Relaxed structures: Pnma MoO3(100) on R3c Ag3AsSe3(11-20)

4 cells of MoO3(100) on 1 of Ag3AsSe3(11-20), with [010] along [1-10-1]; the film is strained by +1.7% and −2.9% in the plane and +1.7% along its normal. The learned potential PET-MAD placed the film on the substrate, for up to three pairs of terminations. DFT then relaxed up to 6 Å on each side of the interface, with the rest of the substrate held and the rest of the film rigid, and the same atoms of each slab alone.

The strained slab of Pnma MoO3(100) alone (24 Mo and 72 O atoms), relaxed in r2SCAN+rVV10:
96
Lattice="7.1638 0 0 3.4982 7.9337 0 0 0 33.6" pbc="T T F"
O 3.649 2.285 6.732
O 7.231 2.285 6.732
O 3.609 6.252 6.732
O 7.191 6.252 6.732
Mo 3.65 2.1 8.388
Mo 7.232 2.1 8.388
Mo 3.61 6.067 8.388
Mo 7.192 6.067 8.388
O 3.668 0.372 8.598
O 7.25 0.372 8.598
O 3.628 4.338 8.598
O 7.21 4.338 8.598
O 1.858 2.453 8.973
O 5.44 2.453 8.973
O 5.4 6.419 8.973
O 8.982 6.42 8.973
O 3.653 2.419 10.791
O 7.235 2.419 10.791
O 3.611 6.386 10.791
O 7.192 6.386 10.791
O 1.884 0.533 11.155
O 5.466 0.533 11.155
O 5.424 4.5 11.155
O 9.007 4.5 11.155
Mo 1.861 2.777 11.369
Mo 5.443 2.777 11.369
Mo 5.401 6.744 11.369
Mo 8.983 6.744 11.369
O 1.861 2.593 13.03
O 5.443 2.593 13.03
O 5.401 6.56 13.03
O 8.983 6.56 13.03
O 3.675 0.609 13.646
O 7.257 0.609 13.646
O 3.634 4.576 13.646
O 7.215 4.576 13.646
Mo 3.673 0.778 15.312
Mo 7.255 0.778 15.312
Mo 3.631 4.745 15.312
Mo 7.213 4.745 15.312
O 3.656 2.495 15.533
O 7.238 2.495 15.533
O 3.614 6.462 15.533
O 7.196 6.462 15.533
O 1.883 0.422 15.889
O 5.464 0.422 15.889
O 5.423 4.388 15.889
O 9.004 4.388 15.889
O 3.671 0.466 17.7
O 7.253 0.466 17.7
O 3.629 4.433 17.7
O 7.211 4.433 17.7
O 1.855 2.356 18.059
O 5.437 2.356 18.059
O 5.395 6.323 18.059
O 8.977 6.323 18.059
Mo 1.88 0.107 18.277
Mo 5.462 0.107 18.277
Mo 1.838 4.074 18.277
Mo 5.42 4.074 18.277
O 1.878 0.286 19.943
O 5.459 0.286 19.943
O 5.418 4.252 19.943
O 8.999 4.252 19.943
O 3.649 2.267 20.571
O 7.231 2.267 20.571
O 3.607 6.234 20.571
O 7.189 6.234 20.571
Mo 3.652 2.108 22.235
Mo 7.234 2.108 22.235
Mo 3.61 6.074 22.235
Mo 7.192 6.074 22.235
O 3.672 0.39 22.468
O 7.253 0.39 22.468
O 3.63 4.357 22.468
O 7.212 4.357 22.468
O 1.862 2.463 22.822
O 5.444 2.463 22.822
O 5.402 6.43 22.822
O 8.984 6.43 22.822
O 3.652 2.431 24.714
O 7.234 2.431 24.714
O 3.61 6.398 24.714
O 7.192 6.398 24.714
O 1.884 0.54 25.085
O 5.466 0.54 25.085
O 5.424 4.507 25.085
O 9.006 4.507 25.085
Mo 1.861 2.779 25.3
Mo 5.443 2.779 25.3
Mo 5.401 6.746 25.3
Mo 8.983 6.746 25.3
O 1.862 2.596 26.955
O 5.444 2.596 26.955
O 5.402 6.563 26.955
O 8.984 6.563 26.955
